Relaxed point defects in ZrSi (Pnma)

Each is one defect in a periodic cell, named by the atoms that it adds and removes. Nearby atoms may have rearranged, and its site needn't be the most stable one. Unless it was free, the lattice is the bulk crystal's, which may come from another functional.

Nb in place of one Zr atom (NbSi24Zr23), relaxed in r2SCAN:
48
Lattice="7.0063 -3.7937 -5.3167 14.0126 -7.5873 0 -7.0063 -7.5873 0" pbc="T T T"
Zr 15.25 -14.227 -4.653
Zr 8.245 -10.434 -4.653
Zr 15.247 -10.424 -4.652
Zr 8.242 -6.634 -4.656
Si 10.217 -16.125 -4.587
Zr 8.25 -14.221 -4.647
Si 3.179 -12.308 -4.587
Si 10.224 -12.324 -4.584
Si 17.217 -12.328 -4.587
Nb 1.245 -10.431 -4.644
Si 3.178 -8.555 -4.585
Si 10.216 -8.528 -4.587
Si 6.713 -12.328 -3.378
Si 13.718 -12.329 -3.386
Si -0.266 -8.554 -3.398
Si 6.711 -8.535 -3.388
Si 13.718 -8.525 -3.378
Si 6.738 -4.722 -3.401
Zr 11.751 -14.235 -3.32
Zr 4.73 -10.433 -3.318
Zr 11.747 -10.425 -3.318
Zr 4.742 -6.636 -3.329
Zr 11.742 -6.625 -3.315
Zr 4.749 -2.844 -3.325
Zr 9.274 -16.12 -1.987
Zr 2.277 -12.321 -1.997
Zr 9.276 -12.331 -1.987
Zr 2.278 -8.536 -1.994
Zr 9.28 -8.533 -1.994
Zr 2.274 -4.738 -1.994
Si 7.327 -14.223 -1.883
Si 0.318 -10.427 -1.949
Si 7.31 -10.429 -1.927
Si 14.311 -10.431 -1.928
Si 0.306 -6.64 -1.933
Si 7.311 -6.63 -1.935
Zr 5.79 -12.333 -0.656
Si 3.81 -10.43 -0.721
Si 10.808 -10.433 -0.724
Zr -1.228 -8.536 -0.669
Zr 5.782 -8.531 -0.665
Zr 12.792 -8.526 -0.657
Si -3.219 -6.64 -0.718
Si 3.812 -6.63 -0.73
Si 10.81 -6.637 -0.726
Zr -1.239 -4.748 -0.663
Zr 5.787 -4.729 -0.673
Si 3.802 -2.838 -0.726
